Relaxed structures from a DFT study of N on O's site in a stack of amorphous HfO2 between TaN(001) electrodes with 4.8 more O per nm²

They can include metastable forms and reference structures, such as a clean host or a free molecule. Learned potentials proposed many of the starting structures, and made any amorphous part.

A periodic cell (Hf57N65O126Ta65), relaxed in r2SCAN:
313
Lattice="11.2093 0 0 0 11.2093 0 -0.2153 0.2225 28.7962" pbc="T T T"
Ta 10.782 0.116 0.004
Ta 3.642 1.117 0.017
N 5.843 1.309 0.053
Ta 7.889 1.891 0.063
Ta 1.098 2.746 0.09
N 3.295 3.224 0.15
Ta 5.531 3.578 0.054
Ta 9.728 4.266 0.124
N 5.082 5.723 0.144
Ta 7.187 6.274 0.055
Ta 1.994 9.745 0.062
N 4.166 10.154 0.109
N 8.372 10.794 0.097
N 0.618 4.87 0.205
N 9.324 6.567 0.235
N 2.362 7.625 0.244
N 6.847 8.347 0.201
N 11.066 9.203 0.179
N 2.89 5.409 1.526
Ta 1.647 0.547 2.007
Ta 7.648 3.891 2.042
N 0.255 7.036 2.026
N 8.983 8.75 2.04
N 6.248 10.374 2.041
N 3.733 1.253 2.126
Ta 10.275 2.373 2.085
N 4.593 7.971 2.085
N 8.14 1.725 2.241
N 7.093 6.047 2.245
N 10.607 0.122 2.295
Ta 5.917 1.337 2.308
N 1.192 2.753 2.335
Ta 3.223 3.448 2.289
N 5.449 3.562 2.282
Ta 0.895 4.984 2.326
Ta 2.46 7.315 2.349
N 2.06 9.535 2.262
Ta 4.111 10.233 2.266
Ta 8.348 10.757 2.264
N 9.828 4.501 2.405
Ta 4.878 5.734 2.36
Ta 9.263 6.651 2.375
Ta 6.829 8.287 2.351
Ta 11.141 9.18 2.389
N 1.661 0.659 4.208
Ta 3.781 0.884 4.248
N 10.1 2.188 4.291
N 7.538 3.969 4.304
Ta 0.266 7.107 4.299
Ta 4.597 7.792 4.314
Ta 7.91 1.761 4.399
Ta 7.264 6.237 4.395
Ta 8.823 8.686 4.369
Ta 6.363 10.6 4.356
N 8.605 10.878 4.416
Ta 10.782 0.124 4.537
Ta 1.042 2.716 4.54
N 3.216 3.083 4.502
Ta 5.312 3.717 4.477
N 0.661 4.935 4.514
Ta 2.877 5.339 4.478
N 2.416 7.57 4.545
Ta 1.858 9.712 4.457
N 4.148 9.977 4.528
N 5.765 1.558 4.572
Ta 9.734 4.39 4.634
N 6.671 8.407 4.65
N 5.096 5.793 4.686
N 9.416 6.56 4.653
N 10.928 9.166 4.68
Ta 1.475 0.638 6.521
N 3.585 0.956 6.472
N 6.309 10.609 6.534
N 7.955 1.803 6.584
Ta 10.136 2.456 6.566
Ta 7.784 4.02 6.557
N 0.326 7.006 6.643
N 4.514 7.95 6.582
N 8.856 8.755 6.638
N 2.059 9.698 6.647
Ta 8.423 10.775 6.599
Ta 3.426 3.116 6.711
N 5.609 3.714 6.658
Ta 0.645 4.767 6.692
N 2.798 5.327 6.66
N 7.179 6.201 6.659
Ta 2.428 7.558 6.734
N 10.511 0.193 6.761
Ta 5.67 1.528 6.777
N 1.175 2.739 6.792
Ta 4.242 10.114 6.843
Ta 9.352 6.765 6.873
Ta 6.618 8.365 6.882
Ta 11.085 9.17 6.933
N 9.794 4.611 6.962
Ta 4.954 5.782 6.953
N 1.597 0.598 8.698
Ta 8.123 2.081 8.744
N 10.23 2.384 8.693
N 7.616 4.1 8.749
N 8.465 10.925 8.717
Ta 3.799 0.922 8.796
N 3.097 3.081 8.834
N 0.732 4.95 8.759
Ta 6.379 10.398 8.79
Ta 10.604 0.07 8.896
N 5.977 1.484 8.936
Ta 5.258 3.686 8.883
Ta 2.922 5.252 8.922
Ta 7.288 6.182 8.891
Ta 0.242 7.177 8.947
N 2.44 7.446 8.854
Ta 4.568 7.843 8.897
Ta 1.829 9.643 8.91
N 4.067 9.954 9.013
N 9.367 6.603 9.077
N 7.024 8.366 9.06
N 5.069 5.777 9.222
N 10.806 9.223 9.2
Ta 1.023 2.603 9.437
Ta 9.817 4.399 9.406
Ta 8.867 8.855 9.901
O 11.078 0.982 10.59
O 7.99 2.086 10.718
O 0.024 3.749 10.807
O 6.176 10.568 10.755
O 4.032 0.781 10.891
O 5.152 3.433 10.875
O 2.884 5.139 10.948
O 7.028 5.931 10.868
O 2.143 9.635 10.921
O 0.643 7.105 11.009
O 4.596 7.887 11.009
O 1.936 2.266 11.116
O 9.082 4.544 11.209
O 9.011 10.265 11.17
Hf 6.055 1.367 11.258
Hf 5.115 5.935 11.534
Hf 4.204 9.922 11.523
O 8.714 7.867 11.56
Hf 0.87 5.276 11.988
Hf 3.466 3.06 12.294
Hf 0.748 0.98 12.396
Hf 8.752 2.76 12.529
Hf 8.377 6.053 12.482
Hf 1.298 8.549 12.51
O 0.193 10.294 12.659
O 7.446 1.235 12.878
O 5.101 2.152 13.027
O 6.384 6.729 13.037
Hf 9.345 9.537 12.969
O 7.469 4.251 13.098
O 4.381 4.841 13.104
O 5.283 10.64 13.056
O 10.487 1.952 13.29
O 1.903 4.077 13.255
O 10.451 5.473 13.279
O 10.588 8.032 13.282
O 3.134 9.178 13.251
O 2.494 1.368 13.38
O 1.689 6.613 13.387
Hf 5.94 0.788 14.206
O 7.705 8.982 14.179
O 9.383 10.875 14.482
Hf 3.042 5.239 14.623
O 8.607 2.76 14.725
O 4.249 7.001 14.686
O 8.359 6.25 14.756
Hf -0.11 6.781 14.833
Hf 6.297 7.576 14.82
O 1.232 8.6 14.911
Hf 7.355 4.308 15.112
O 0.638 0.461 15.204
O 3.34 3.217 15.195
Hf 3.292 8.624 15.334
Hf 2.513 1.238 15.396
Hf 9.963 1.452 15.428
O 4.435 0.698 15.6
O 5.203 9.267 15.703
O 7.046 0.209 15.805
O 1.607 6.146 15.863
O 10.021 8.367 15.864
Hf 8.314 9.824 15.993
O 6.124 3.07 16.063
O 6.271 5.927 16.116
Hf 0.38 9.845 16.216
O -0.088 2.884 16.268
O 2.532 10.341 16.52
O 10.498 5.755 16.677
O 7.37 8.117 16.684
O 3.744 5.169 16.787
O 8.384 4.386 16.935
Hf 8.606 6.512 16.897
O 9.877 10.85 16.875
Hf 4.285 3.239 17.034
Hf 5.462 10.805 17.105
O 3.49 7.695 17.248
O 2.63 2.009 17.278
O 8.951 1.848 17.473
Hf 10.373 3.93 17.681
O 5.369 1.59 17.898
Hf 2.1 6.252 17.858
Hf 5.237 6.433 17.887
O 0.847 8.873 17.927
O 7.21 10.226 17.949
Hf 7.211 2.769 18.094
O 0.776 0.474 18.19
O 1.236 4.365 18.441
O 9.439 7.622 18.376
O 5.703 4.302 18.464
O 7.337 6.328 18.664
Hf 10.027 0.471 18.76
Hf 2.292 10.292 18.755
O 4.447 10.605 18.861
Hf 1.665 2.307 19.018
O 5.61 8.102 19.122
Hf 7.65 8.54 19.096
O 10.84 2.459 19.154
O 3.716 5.95 19.189
O 3.619 3.1 19.263
O 8.478 3.706 19.391
O 0.967 6.799 19.525
O 9.345 9.876 19.487
Hf 10.857 8.409 19.617
O 6.784 1.609 19.804
Hf 4.688 1.336 19.881
O 2.66 0.809 20.006
O 0.717 10.09 20.146
O 2.913 8.986 20.178
O 10.304 5.017 20.324
Hf 4.538 4.526 20.393
Hf 8.21 5.446 20.408
O 9.164 1.186 20.453
O 8.517 7.423 20.745
Hf 4.83 9.088 20.807
Hf 10.005 2.951 21.008
Hf 1.095 5.398 21.04
O 7.036 9.471 20.979
Hf 7.483 0.365 21.301
O 0.995 3.191 21.257
O 6.35 4.961 21.256
O 5.305 11.291 21.394
O 4.897 2.761 21.503
O 3.078 5.014 21.665
O 4.794 7.407 21.821
O 10.88 8.436 21.756
Hf 1.69 9.514 21.891
O 8.576 4.166 22.128
O 1.897 7.227 22.123
Hf 8.629 8.607 22.401
O 3.596 9.907 22.429
O 8.939 10.619 22.431
O 0.883 11.253 22.638
O 7.23 1.697 22.716
O 10.387 1.924 22.681
Hf 6.335 3.525 22.843
O 0.131 5.356 22.763
Hf 3.718 6.419 23.138
O 9.358 6.875 23.179
Hf 4.44 0.279 23.349
Hf 1.069 2.339 23.29
Hf 0.295 7.362 23.515
Hf 10.392 11.094 23.739
Hf 9.452 4.881 23.845
O 2.834 1.38 23.94
O 4.828 4.728 23.865
O 7.404 8.393 24.023
O 1.467 9.017 24.043
O 6.247 10.836 24.006
O 10.032 9.043 24.225
O 5.297 2.135 24.329
O 2.13 3.796 24.319
O 4.549 7.936 24.524
O 7.583 3.456 24.558
O 10.784 3.54 24.637
O 2.144 6.594 24.605
O 9.066 0.999 24.802
O 8.067 5.801 24.95
O 0.498 1.119 24.997
Hf 7.128 1.332 25.032
O 3.776 10.418 25.039
O 10.68 6.246 25.098
Hf 3.928 3.411 25.35
Hf 8.922 7.622 25.342
Hf 6.06 9.276 25.298
Hf 2.847 8.402 25.5
Hf 0.994 4.888 25.673
Hf 2.258 0.384 25.793
Hf 10.085 2.241 26.286
Hf 7.401 4.495 26.398
O 7.855 8.989 26.517
O 6.346 11.181 26.509
O 2.881 4.721 26.565
O 3.422 1.714 26.66
O 5.415 3.811 26.75
O 7.853 2.239 26.78
O 9.434 4.326 26.81
O 1.926 9.821 26.792
O 10.307 0.316 26.942
O 0.676 3.189 26.88
O 6.944 6.437 26.967
O 10.041 8.012 27.044
O 1.056 6.532 27.069
O 3.552 7.229 27.055
O 5.115 9.099 27.088
Ta 2.648 5.841 28.25
Ta 6.037 10.582 28.34
Ta 8.719 8.937 28.362
N 1.384 0.892 28.471
N 9.869 2.377 28.642
N 7.383 4.312 28.62
Ta -0.024 7.284 28.575
Ta 4.39 8.097 28.681
